Relaxed structures from a DFT study of the reaction GeH3* → GeH2* + H* (decomposition of an adsorbed fragment; the group's H moves to a surface Ge atom that is bonded to its site, and its Ge atom bonds to a surface Ge atom that is bonded to its site) at neighbouring atoms of two dimers in one row (Ge-GeH3 and Ge-H) on otherwise clean Ge(001)-2×1

They can include metastable forms and reference structures, such as a clean host or a free molecule. Learned potentials proposed many of the starting structures, and made any amorphous part.

A slab (Ge113H36), relaxed in r2SCAN+rVV10 with the first 64 atoms held:
149
Lattice="16.001 0 0 0 16.001 0 0 0 25" pbc="T T F"
H 2 0.829 6
H 6 0.829 6
H 10.001 0.829 6
H 14.001 0.829 6
H 2 3.171 6
H 6 3.171 6
H 10.001 3.171 6
H 14.001 3.171 6
H 2 4.829 6
H 6 4.829 6
H 10.001 4.829 6
H 14.001 4.829 6
H 2 7.171 6
H 6 7.171 6
H 10.001 7.171 6
H 14.001 7.171 6
H 2 8.83 6
H 6 8.83 6
H 10.001 8.83 6
H 14.001 8.83 6
H 2 11.172 6
H 6 11.172 6
H 10.001 11.172 6
H 14.001 11.172 6
H 2 12.83 6
H 6 12.83 6
H 10.001 12.83 6
H 14.001 12.83 6
H 2 15.172 6
H 6 15.172 6
H 10.001 15.172 6
H 14.001 15.172 6
Ge 2 2 7
Ge 6 2 7
Ge 10.001 2 7
Ge 14.001 2 7
Ge 2 6 7
Ge 6 6 7
Ge 10.001 6 7
Ge 14.001 6 7
Ge 2 10.001 7
Ge 6 10.001 7
Ge 10.001 10.001 7
Ge 14.001 10.001 7
Ge 2 14.001 7
Ge 6 14.001 7
Ge 10.001 14.001 7
Ge 14.001 14.001 7
Ge 0 2 8.414
Ge 4 2 8.414
Ge 8.001 2 8.414
Ge 12.001 2 8.414
Ge 0 6 8.414
Ge 4 6 8.414
Ge 8.001 6 8.414
Ge 12.001 6 8.414
Ge 0 10.001 8.414
Ge 4 10.001 8.414
Ge 8.001 10.001 8.414
Ge 12.001 10.001 8.414
Ge 0 14.001 8.414
Ge 4 14.001 8.414
Ge 8.001 14.001 8.414
Ge 12.001 14.001 8.414
Ge 4.055 0.003 9.817
Ge 7.981 -0.001 9.821
Ge 12.061 -0.001 9.822
Ge 15.987 0.002 9.821
Ge 4.017 4.002 9.829
Ge 7.942 4 9.828
Ge 12.011 3.995 9.824
Ge 15.936 4.001 9.824
Ge 4.065 7.998 9.822
Ge 7.992 8.004 9.834
Ge 12.059 8.002 9.826
Ge 15.99 7.999 9.825
Ge 4.014 11.999 9.825
Ge 7.943 12 9.822
Ge 12.022 12.001 9.818
Ge 15.94 12 9.822
Ge 2.028 0.003 11.142
Ge 10.027 0.007 11.14
Ge 1.966 4.004 11.145
Ge 2.036 7.999 11.145
Ge 1.969 11.998 11.145
Ge 9.981 11.983 11.134
Ge 9.974 4.007 11.152
Ge 10.04 7.992 11.166
Ge 6.019 0.014 11.317
Ge 14.03 0.009 11.324
Ge 5.974 4.016 11.338
Ge 13.966 4.003 11.327
Ge 6.025 7.989 11.33
Ge 14.03 7.99 11.322
Ge 5.976 11.991 11.327
Ge 13.972 11.996 11.327
Ge 1.996 2.002 12.532
Ge 10.001 1.994 12.539
Ge 1.998 6.002 12.541
Ge 9.972 5.99 12.546
Ge 1.996 9.999 12.538
Ge 9.971 10.014 12.543
Ge 1.995 14.002 12.528
Ge 9.997 13.99 12.499
Ge 5.991 2.007 12.788
Ge 13.994 2.005 12.79
Ge 6.024 6.006 12.821
Ge 13.974 5.996 12.795
Ge 5.985 9.989 12.787
Ge 13.995 9.989 12.779
Ge 5.961 14.009 12.76
Ge 14.011 14.007 12.774
Ge 3.906 1.878 14.128
Ge 11.908 1.891 14.135
Ge 0.081 2.132 14.126
Ge 8.072 2.173 14.131
Ge 0.069 5.866 14.121
Ge 8.126 5.95 14.136
Ge 3.918 6.136 14.134
Ge 11.889 6.146 14.135
Ge 11.914 9.793 14.12
Ge 3.907 9.863 14.138
Ge 8.081 9.927 14.093
Ge 0.075 10.123 14.12
Ge 0.086 13.872 14.123
Ge 8.059 14.003 14.057
Ge 3.898 14.133 14.131
Ge 11.913 14.154 14.089
Ge 0.982 0.003 14.912
Ge 9.009 0.074 14.934
Ge 3.009 4.01 14.915
Ge 10.985 4.02 14.906
Ge 0.967 7.992 14.908
Ge 3.006 11.996 14.91
Ge 11.206 11.973 14.895
Ge 8.732 11.981 15.266
Ge 8.802 7.966 15.386
Ge 3.372 0.007 15.743
Ge 11.401 0.001 15.736
Ge 0.616 4.002 15.739
Ge 8.605 4.044 15.723
Ge 0.613 11.996 15.733
Ge 3.353 7.997 15.751
Ge 11.354 7.984 15.784
H 8.401 12.043 16.766
H 6.109 7.91 17.245
Ge 7.617 7.999 17.499
H 7.896 9.29 18.267
H 8.031 6.818 18.374

A slab (Ge113H36), relaxed in r2SCAN+rVV10 with the first 64 atoms held:
149
Lattice="16.001 0 0 0 16.001 0 0 0 25" pbc="T T F"
H 2 0.829 6
H 6 0.829 6
H 10.001 0.829 6
H 14.001 0.829 6
H 2 3.171 6
H 6 3.171 6
H 10.001 3.171 6
H 14.001 3.171 6
H 2 4.829 6
H 6 4.829 6
H 10.001 4.829 6
H 14.001 4.829 6
H 2 7.171 6
H 6 7.171 6
H 10.001 7.171 6
H 14.001 7.171 6
H 2 8.83 6
H 6 8.83 6
H 10.001 8.83 6
H 14.001 8.83 6
H 2 11.172 6
H 6 11.172 6
H 10.001 11.172 6
H 14.001 11.172 6
H 2 12.83 6
H 6 12.83 6
H 10.001 12.83 6
H 14.001 12.83 6
H 2 15.172 6
H 6 15.172 6
H 10.001 15.172 6
H 14.001 15.172 6
Ge 2 2 7
Ge 6 2 7
Ge 10.001 2 7
Ge 14.001 2 7
Ge 2 6 7
Ge 6 6 7
Ge 10.001 6 7
Ge 14.001 6 7
Ge 2 10.001 7
Ge 6 10.001 7
Ge 10.001 10.001 7
Ge 14.001 10.001 7
Ge 2 14.001 7
Ge 6 14.001 7
Ge 10.001 14.001 7
Ge 14.001 14.001 7
Ge 0 2 8.414
Ge 4 2 8.414
Ge 8.001 2 8.414
Ge 12.001 2 8.414
Ge 0 6 8.414
Ge 4 6 8.414
Ge 8.001 6 8.414
Ge 12.001 6 8.414
Ge 0 10.001 8.414
Ge 4 10.001 8.414
Ge 8.001 10.001 8.414
Ge 12.001 10.001 8.414
Ge 0 14.001 8.414
Ge 4 14.001 8.414
Ge 8.001 14.001 8.414
Ge 12.001 14.001 8.414
Ge 7.942 0.001 9.829
Ge 12.01 0.004 9.827
Ge 15.935 0 9.825
Ge 4.055 3.998 9.817
Ge 7.982 4.002 9.82
Ge 12.065 4 9.82
Ge 15.987 3.999 9.821
Ge 4.013 8.001 9.824
Ge 7.943 8.002 9.821
Ge 12.021 7.999 9.82
Ge 15.939 8.001 9.823
Ge 4.065 12.003 9.822
Ge 7.992 11.998 9.832
Ge 12.061 11.999 9.825
Ge 15.99 12.003 9.825
Ge 4.017 15.999 9.829
Ge 2.029 4 11.143
Ge 10.03 3.99 11.135
Ge 1.969 8.003 11.146
Ge 9.98 8.019 11.136
Ge 2.035 12.006 11.143
Ge 1.966 15.999 11.144
Ge 10.041 12.013 11.162
Ge 9.972 15.991 11.157
Ge 6.019 3.985 11.316
Ge 14.032 3.991 11.324
Ge 5.975 8.011 11.324
Ge 13.972 8.007 11.329
Ge 6.026 12.013 11.329
Ge 14.031 12.011 11.324
Ge 5.975 15.986 11.337
Ge 13.965 15.997 11.33
Ge 1.996 2 12.531
Ge 10.004 2.007 12.538
Ge 1.995 6 12.532
Ge 10.003 6.006 12.496
Ge 1.996 10.005 12.532
Ge 9.976 9.993 12.538
Ge 1.997 14.002 12.541
Ge 9.969 14.009 12.554
Ge 5.991 1.993 12.788
Ge 13.995 1.997 12.792
Ge 5.959 5.993 12.754
Ge 14.011 5.995 12.773
Ge 5.986 10.01 12.785
Ge 13.997 10.013 12.784
Ge 6.025 13.997 12.818
Ge 13.974 14.002 12.798
Ge 8.06 6.001 14.046
Ge 8.073 1.829 14.129
Ge 0.083 1.866 14.127
Ge 3.905 2.121 14.126
Ge 11.909 2.114 14.136
Ge 11.916 5.844 14.09
Ge 3.902 5.867 14.133
Ge 0.085 6.124 14.127
Ge 0.082 9.878 14.122
Ge 3.907 10.136 14.131
Ge 8.085 10.069 14.086
Ge 11.912 10.208 14.121
Ge 3.92 13.864 14.13
Ge 11.887 13.854 14.14
Ge 0.071 14.13 14.125
Ge 8.121 14.051 14.146
Ge 9.004 3.93 14.934
Ge 0.981 3.993 14.916
Ge 3.011 8.004 14.91
Ge 11.192 8.025 14.879
Ge 0.977 12.007 14.916
Ge 3.009 15.988 14.914
Ge 10.987 15.984 14.905
Ge 8.723 8.017 15.278
Ge 8.805 12.029 15.375
Ge 3.374 3.991 15.744
Ge 11.399 4.001 15.744
Ge 0.617 8.003 15.733
Ge 3.369 12.003 15.748
Ge 0.618 15.997 15.74
Ge 8.609 15.96 15.721
Ge 11.352 12.016 15.793
H 8.084 11.985 16.742
Ge 8.139 7.883 17.62
H 6.62 7.945 17.75
H 8.634 6.555 18.188
H 8.762 9.034 18.402

A slab (Ge113H36), relaxed in r2SCAN+rVV10 with the first 64 atoms held:
149
Lattice="16.001 0 0 0 16.001 0 0 0 25" pbc="T T F"
H 2 0.829 6
H 6 0.829 6
H 10.001 0.829 6
H 14.001 0.829 6
H 2 3.171 6
H 6 3.171 6
H 10.001 3.171 6
H 14.001 3.171 6
H 2 4.829 6
H 6 4.829 6
H 10.001 4.829 6
H 14.001 4.829 6
H 2 7.171 6
H 6 7.171 6
H 10.001 7.171 6
H 14.001 7.171 6
H 2 8.83 6
H 6 8.83 6
H 10.001 8.83 6
H 14.001 8.83 6
H 2 11.172 6
H 6 11.172 6
H 10.001 11.172 6
H 14.001 11.172 6
H 2 12.83 6
H 6 12.83 6
H 10.001 12.83 6
H 14.001 12.83 6
H 2 15.172 6
H 6 15.172 6
H 10.001 15.172 6
H 14.001 15.172 6
Ge 2 2 7
Ge 6 2 7
Ge 10.001 2 7
Ge 14.001 2 7
Ge 2 6 7
Ge 6 6 7
Ge 10.001 6 7
Ge 14.001 6 7
Ge 2 10.001 7
Ge 6 10.001 7
Ge 10.001 10.001 7
Ge 14.001 10.001 7
Ge 2 14.001 7
Ge 6 14.001 7
Ge 10.001 14.001 7
Ge 14.001 14.001 7
Ge 0 2 8.414
Ge 4 2 8.414
Ge 8.001 2 8.414
Ge 12.001 2 8.414
Ge 0 6 8.414
Ge 4 6 8.414
Ge 8.001 6 8.414
Ge 12.001 6 8.414
Ge 0 10.001 8.414
Ge 4 10.001 8.414
Ge 8.001 10.001 8.414
Ge 12.001 10.001 8.414
Ge 0 14.001 8.414
Ge 4 14.001 8.414
Ge 8.001 14.001 8.414
Ge 12.001 14.001 8.414
Ge 7.943 0.001 9.829
Ge 12.009 0.004 9.827
Ge 15.935 0 9.825
Ge 4.055 3.997 9.816
Ge 7.983 4.001 9.82
Ge 12.064 3.999 9.82
Ge 15.987 3.999 9.821
Ge 4.014 8.002 9.824
Ge 7.945 8.002 9.821
Ge 12.022 8 9.82
Ge 15.94 8.002 9.823
Ge 4.065 12.003 9.821
Ge 7.994 11.998 9.833
Ge 12.06 12 9.826
Ge 15.99 12.003 9.825
Ge 4.017 15.999 9.829
Ge 1.966 -0.002 11.145
Ge 2.029 4.001 11.143
Ge 10.03 3.994 11.135
Ge 1.969 8.003 11.146
Ge 9.982 8.018 11.136
Ge 2.035 12.003 11.143
Ge 10.041 12.01 11.164
Ge 9.972 15.994 11.158
Ge 6.019 3.986 11.314
Ge 14.032 3.993 11.324
Ge 5.977 8.011 11.323
Ge 13.973 8.007 11.329
Ge 6.026 12.013 11.327
Ge 14.031 12.01 11.324
Ge 5.975 15.986 11.336
Ge 13.965 15.997 11.33
Ge 1.995 2.001 12.532
Ge 10.001 2.011 12.538
Ge 1.997 6.001 12.532
Ge 10.007 6.008 12.499
Ge 1.998 10.003 12.534
Ge 9.98 9.99 12.541
Ge 1.997 14.001 12.539
Ge 9.969 14.01 12.553
Ge 5.991 1.993 12.785
Ge 13.994 1.997 12.791
Ge 5.961 5.992 12.752
Ge 14.011 5.995 12.775
Ge 5.988 10.012 12.782
Ge 13.997 10.012 12.785
Ge 6.025 13.997 12.816
Ge 13.974 14.002 12.797
Ge 8.06 6.002 14.043
Ge 8.071 1.832 14.13
Ge 0.081 1.866 14.127
Ge 3.907 2.124 14.125
Ge 11.907 2.115 14.135
Ge 11.918 5.845 14.097
Ge 3.905 5.87 14.13
Ge 0.087 6.124 14.126
Ge 0.082 9.877 14.123
Ge 3.911 10.137 14.131
Ge 8.085 10.065 14.084
Ge 11.915 10.204 14.129
Ge 3.919 13.868 14.126
Ge 11.887 13.851 14.14
Ge 8.12 14.05 14.145
Ge 0.071 14.127 14.123
Ge 8.999 3.931 14.934
Ge 0.983 3.993 14.915
Ge 3.017 8.006 14.91
Ge 11.189 8.024 14.886
Ge 0.978 12.005 14.917
Ge 3.011 15.992 14.912
Ge 10.988 15.982 14.902
Ge 8.719 8.016 15.279
Ge 8.803 12.027 15.373
Ge 3.378 3.995 15.742
Ge 11.394 3.998 15.747
Ge 0.625 8.001 15.733
Ge 3.371 12.006 15.746
Ge 0.619 15.995 15.737
Ge 8.608 15.96 15.72
Ge 11.35 12.016 15.796
H 8.079 11.985 16.738
H 6.511 7.851 17.614
Ge 8.038 7.883 17.594
H 8.568 6.598 18.225
H 8.529 9.086 18.389

A slab (Ge113H38), relaxed in r2SCAN+rVV10 with the first 64 atoms held:
151
Lattice="16.001 0 0 0 16.001 0 0 0 25" pbc="T T F"
H 2 0.829 6
H 6 0.829 6
H 10.001 0.829 6
H 14.001 0.829 6
H 2 3.171 6
H 6 3.171 6
H 10.001 3.171 6
H 14.001 3.171 6
H 2 4.829 6
H 6 4.829 6
H 10.001 4.829 6
H 14.001 4.829 6
H 2 7.171 6
H 6 7.171 6
H 10.001 7.171 6
H 14.001 7.171 6
H 2 8.83 6
H 6 8.83 6
H 10.001 8.83 6
H 14.001 8.83 6
H 2 11.172 6
H 6 11.172 6
H 10.001 11.172 6
H 14.001 11.172 6
H 2 12.83 6
H 6 12.83 6
H 10.001 12.83 6
H 14.001 12.83 6
H 2 15.172 6
H 6 15.172 6
H 10.001 15.172 6
H 14.001 15.172 6
Ge 2 2 7
Ge 6 2 7
Ge 10.001 2 7
Ge 14.001 2 7
Ge 2 6 7
Ge 6 6 7
Ge 10.001 6 7
Ge 14.001 6 7
Ge 2 10.001 7
Ge 6 10.001 7
Ge 10.001 10.001 7
Ge 14.001 10.001 7
Ge 2 14.001 7
Ge 6 14.001 7
Ge 10.001 14.001 7
Ge 14.001 14.001 7
Ge 0 2 8.414
Ge 4 2 8.414
Ge 8.001 2 8.414
Ge 12.001 2 8.414
Ge 0 6 8.414
Ge 4 6 8.414
Ge 8.001 6 8.414
Ge 12.001 6 8.414
Ge 0 10.001 8.414
Ge 4 10.001 8.414
Ge 8.001 10.001 8.414
Ge 12.001 10.001 8.414
Ge 0 14.001 8.414
Ge 4 14.001 8.414
Ge 8.001 14.001 8.414
Ge 12.001 14.001 8.414
Ge 4.02 -0.001 9.827
Ge 7.942 0.001 9.825
Ge 12.014 0.003 9.822
Ge 15.941 0.001 9.822
Ge 4.058 3.999 9.821
Ge 7.988 3.996 9.821
Ge 12.059 3.998 9.824
Ge 15.981 4.001 9.828
Ge 4.014 8.001 9.826
Ge 7.953 8.001 9.822
Ge 12.02 7.999 9.82
Ge 15.94 8 9.824
Ge 4.06 12.002 9.824
Ge 7.981 12.003 9.819
Ge 12.049 12.001 9.822
Ge 15.985 12.001 9.827
Ge 1.971 0 11.143
Ge 2.029 4.002 11.144
Ge 10.027 3.997 11.146
Ge 1.969 8.002 11.147
Ge 9.985 8.003 11.144
Ge 2.03 12.003 11.147
Ge 10.017 11.999 11.142
Ge 9.975 15.997 11.148
Ge 13.972 0.007 11.323
Ge 6.028 3.992 11.32
Ge 14.023 4.007 11.337
Ge 5.982 8.006 11.32
Ge 13.974 7.994 11.33
Ge 6.026 12.008 11.328
Ge 14.017 11.996 11.324
Ge 5.978 15.994 11.337
Ge 2 2 12.531
Ge 10.002 1.996 12.544
Ge 1.998 6.001 12.537
Ge 10.041 5.994 12.51
Ge 1.999 10.003 12.537
Ge 10.003 10.002 12.506
Ge 2 14.005 12.537
Ge 9.963 14.002 12.516
Ge 5.998 1.999 12.793
Ge 14.004 2.002 12.794
Ge 5.984 5.998 12.766
Ge 13.982 6.002 12.809
Ge 5.998 10.002 12.783
Ge 14.002 10 12.788
Ge 6.017 14 12.807
Ge 14.012 14.003 12.773
Ge 0.09 1.871 14.129
Ge 8.082 1.857 14.141
Ge 3.909 2.127 14.127
Ge 11.921 2.151 14.146
Ge 3.914 5.87 14.13
Ge 11.876 5.911 14.125
Ge 8.097 6.03 14.053
Ge 0.082 6.13 14.129
Ge 0.085 9.87 14.133
Ge 8.118 10.002 14.057
Ge 11.88 9.999 14.068
Ge 3.916 10.133 14.13
Ge 3.919 13.869 14.128
Ge 11.901 13.981 14.069
Ge 0.086 14.13 14.133
Ge 8.122 14.091 14.125
Ge 10.956 0.056 14.938
Ge 0.986 4.003 14.916
Ge 9.036 3.957 14.934
Ge 3.02 8.002 14.916
Ge 0.985 11.999 14.919
Ge 3.013 15.995 14.916
Ge 8.772 8.01 15.339
Ge 11.272 7.977 15.311
Ge 8.711 12.023 15.313
Ge 11.207 11.994 15.332
Ge 0.62 0.002 15.745
Ge 3.377 3.998 15.743
Ge 11.416 4.032 15.743
Ge 0.629 7.997 15.743
Ge 3.378 12.003 15.744
Ge 8.575 15.975 15.743
H 11.773 8.014 16.767
H 8.209 11.981 16.768
H 11.771 12.017 16.763
H 6.29 7.998 17.45
Ge 7.812 7.922 17.555
H 8.194 6.605 18.226
H 8.306 9.083 18.412

A slab (Ge113H36), relaxed in r2SCAN+rVV10 with the first 64 atoms held:
149
Lattice="16.001 0 0 0 16.001 0 0 0 25" pbc="T T F"
H 2 0.829 6
H 6 0.829 6
H 10.001 0.829 6
H 14.001 0.829 6
H 2 3.171 6
H 6 3.171 6
H 10.001 3.171 6
H 14.001 3.171 6
H 2 4.829 6
H 6 4.829 6
H 10.001 4.829 6
H 14.001 4.829 6
H 2 7.171 6
H 6 7.171 6
H 10.001 7.171 6
H 14.001 7.171 6
H 2 8.83 6
H 6 8.83 6
H 10.001 8.83 6
H 14.001 8.83 6
H 2 11.172 6
H 6 11.172 6
H 10.001 11.172 6
H 14.001 11.172 6
H 2 12.83 6
H 6 12.83 6
H 10.001 12.83 6
H 14.001 12.83 6
H 2 15.172 6
H 6 15.172 6
H 10.001 15.172 6
H 14.001 15.172 6
Ge 2 2 7
Ge 6 2 7
Ge 10.001 2 7
Ge 14.001 2 7
Ge 2 6 7
Ge 6 6 7
Ge 10.001 6 7
Ge 14.001 6 7
Ge 2 10.001 7
Ge 6 10.001 7
Ge 10.001 10.001 7
Ge 14.001 10.001 7
Ge 2 14.001 7
Ge 6 14.001 7
Ge 10.001 14.001 7
Ge 14.001 14.001 7
Ge 0 2 8.414
Ge 4 2 8.414
Ge 8.001 2 8.414
Ge 12.001 2 8.414
Ge 0 6 8.414
Ge 4 6 8.414
Ge 8.001 6 8.414
Ge 12.001 6 8.414
Ge 0 10.001 8.414
Ge 4 10.001 8.414
Ge 8.001 10.001 8.414
Ge 12.001 10.001 8.414
Ge 0 14.001 8.414
Ge 4 14.001 8.414
Ge 8.001 14.001 8.414
Ge 12.001 14.001 8.414
Ge 7.942 0.001 9.83
Ge 12.01 0.004 9.826
Ge 15.934 0 9.825
Ge 4.055 3.997 9.817
Ge 7.982 4.002 9.821
Ge 12.064 4 9.821
Ge 15.987 3.999 9.822
Ge 4.013 8.001 9.824
Ge 7.943 8.001 9.821
Ge 12.022 7.999 9.819
Ge 15.94 8.001 9.823
Ge 4.064 12.002 9.821
Ge 7.991 11.999 9.831
Ge 12.06 12 9.825
Ge 15.99 12.002 9.825
Ge 4.017 15.999 9.829
Ge 2.028 3.999 11.144
Ge 10.029 3.994 11.136
Ge 1.969 8 11.146
Ge 9.982 8.018 11.134
Ge 2.035 12.003 11.144
Ge 1.966 15.999 11.144
Ge 10.039 12.017 11.161
Ge 9.973 15.998 11.158
Ge 6.019 3.986 11.316
Ge 14.031 3.991 11.325
Ge 5.975 8.01 11.324
Ge 13.972 8.006 11.329
Ge 6.025 12.014 11.328
Ge 14.03 12.01 11.323
Ge 5.975 15.987 11.337
Ge 13.965 15.997 11.33
Ge 1.995 2 12.532
Ge 10.002 2.012 12.539
Ge 1.997 5.999 12.534
Ge 10.003 6.009 12.497
Ge 1.996 10.001 12.534
Ge 9.975 9.994 12.531
Ge 1.996 14.001 12.54
Ge 9.968 14.014 12.552
Ge 5.991 1.995 12.789
Ge 13.993 1.995 12.793
Ge 5.958 5.992 12.755
Ge 14.011 5.994 12.775
Ge 5.985 10.011 12.783
Ge 13.996 10.012 12.784
Ge 6.024 13.998 12.817
Ge 13.975 14.001 12.797
Ge 8.061 5.999 14.045
Ge 8.073 1.83 14.131
Ge 0.081 1.865 14.128
Ge 3.905 2.125 14.127
Ge 11.905 2.109 14.135
Ge 11.916 5.838 14.095
Ge 3.902 5.87 14.135
Ge 0.086 6.125 14.127
Ge 0.08 9.876 14.124
Ge 3.907 10.139 14.132
Ge 8.085 10.065 14.08
Ge 11.906 10.2 14.115
Ge 11.888 13.849 14.14
Ge 3.918 13.869 14.127
Ge 0.071 14.13 14.124
Ge 8.121 14.053 14.144
Ge 9.001 3.929 14.94
Ge 0.981 3.993 14.917
Ge 3.012 8.008 14.915
Ge 11.191 8.018 14.886
Ge 0.977 12.005 14.915
Ge 3.01 15.993 14.913
Ge 10.985 15.977 14.904
Ge 8.719 8.014 15.279
Ge 8.8 12.027 15.368
Ge 3.374 3.994 15.746
Ge 11.399 3.994 15.747
Ge 0.616 8.002 15.737
Ge 3.367 12.007 15.746
Ge 0.619 15.996 15.74
Ge 8.608 15.959 15.723
Ge 11.348 12.009 15.786
H 8.082 11.984 16.736
H 6.534 7.795 17.647
Ge 8.058 7.862 17.6
H 8.629 6.585 18.209
H 8.538 9.07 18.396

A slab (Ge113H36), relaxed in r2SCAN+rVV10 with the first 64 atoms held:
149
Lattice="16.001 0 0 0 16.001 0 0 0 25" pbc="T T F"
H 2 0.829 6
H 6 0.829 6
H 10.001 0.829 6
H 14.001 0.829 6
H 2 3.171 6
H 6 3.171 6
H 10.001 3.171 6
H 14.001 3.171 6
H 2 4.829 6
H 6 4.829 6
H 10.001 4.829 6
H 14.001 4.829 6
H 2 7.171 6
H 6 7.171 6
H 10.001 7.171 6
H 14.001 7.171 6
H 2 8.83 6
H 6 8.83 6
H 10.001 8.83 6
H 14.001 8.83 6
H 2 11.172 6
H 6 11.172 6
H 10.001 11.172 6
H 14.001 11.172 6
H 2 12.83 6
H 6 12.83 6
H 10.001 12.83 6
H 14.001 12.83 6
H 2 15.172 6
H 6 15.172 6
H 10.001 15.172 6
H 14.001 15.172 6
Ge 2 2 7
Ge 6 2 7
Ge 10.001 2 7
Ge 14.001 2 7
Ge 2 6 7
Ge 6 6 7
Ge 10.001 6 7
Ge 14.001 6 7
Ge 2 10.001 7
Ge 6 10.001 7
Ge 10.001 10.001 7
Ge 14.001 10.001 7
Ge 2 14.001 7
Ge 6 14.001 7
Ge 10.001 14.001 7
Ge 14.001 14.001 7
Ge 0 2 8.414
Ge 4 2 8.414
Ge 8.001 2 8.414
Ge 12.001 2 8.414
Ge 0 6 8.414
Ge 4 6 8.414
Ge 8.001 6 8.414
Ge 12.001 6 8.414
Ge 0 10.001 8.414
Ge 4 10.001 8.414
Ge 8.001 10.001 8.414
Ge 12.001 10.001 8.414
Ge 0 14.001 8.414
Ge 4 14.001 8.414
Ge 8.001 14.001 8.414
Ge 12.001 14.001 8.414
Ge 7.942 0.001 9.83
Ge 12.01 0.004 9.826
Ge 15.935 0 9.825
Ge 4.055 3.997 9.817
Ge 7.982 4.001 9.821
Ge 12.063 3.999 9.821
Ge 15.986 3.999 9.822
Ge 4.013 8.001 9.824
Ge 7.944 8.002 9.821
Ge 12.022 7.999 9.819
Ge 15.939 8.001 9.823
Ge 4.065 12.002 9.821
Ge 7.992 11.999 9.831
Ge 12.059 12 9.825
Ge 15.989 12.002 9.824
Ge 4.016 15.999 9.829
Ge 2.028 3.998 11.143
Ge 10.028 3.993 11.136
Ge 1.968 8.001 11.146
Ge 9.982 8.017 11.135
Ge 2.035 12.004 11.143
Ge 1.966 15.998 11.144
Ge 10.038 12.015 11.162
Ge 9.972 15.997 11.158
Ge 6.019 3.986 11.317
Ge 14.03 3.991 11.325
Ge 5.975 8.01 11.324
Ge 13.972 8.006 11.329
Ge 6.026 12.013 11.328
Ge 14.03 12.011 11.322
Ge 5.974 15.988 11.337
Ge 13.965 15.997 11.33
Ge 1.995 2 12.531
Ge 10.002 2.011 12.54
Ge 1.996 5.998 12.532
Ge 10.003 6.007 12.497
Ge 1.996 10.002 12.533
Ge 9.977 9.993 12.534
Ge 1.997 14.001 12.54
Ge 9.969 14.013 12.553
Ge 5.991 1.994 12.789
Ge 13.993 1.996 12.793
Ge 5.96 5.992 12.755
Ge 14.009 5.994 12.774
Ge 5.986 10.01 12.783
Ge 13.997 10.012 12.783
Ge 6.024 13.997 12.817
Ge 13.975 14.002 12.797
Ge 8.062 5.999 14.046
Ge 8.073 1.829 14.132
Ge 0.081 1.866 14.127
Ge 3.905 2.124 14.126
Ge 11.906 2.113 14.137
Ge 11.914 5.841 14.094
Ge 3.902 5.869 14.133
Ge 0.084 6.125 14.126
Ge 0.081 9.877 14.122
Ge 3.907 10.137 14.131
Ge 8.086 10.065 14.082
Ge 11.91 10.204 14.117
Ge 3.919 13.867 14.129
Ge 11.887 13.853 14.138
Ge 0.071 14.131 14.125
Ge 8.121 14.053 14.145
Ge 9.001 3.929 14.94
Ge 0.981 3.994 14.916
Ge 3.01 8.006 14.91
Ge 11.192 8.022 14.884
Ge 0.978 12.006 14.914
Ge 3.01 15.992 14.914
Ge 10.985 15.981 14.905
Ge 8.723 8.015 15.279
Ge 8.802 12.027 15.369
Ge 3.374 3.994 15.744
Ge 11.399 3.998 15.748
Ge 0.617 8.002 15.734
Ge 3.368 12.005 15.746
Ge 0.619 15.997 15.74
Ge 8.608 15.959 15.724
Ge 11.348 12.013 15.785
H 8.083 11.984 16.736
Ge 8.098 7.864 17.61
H 6.573 7.825 17.687
H 8.657 6.573 18.201
H 8.616 9.058 18.401
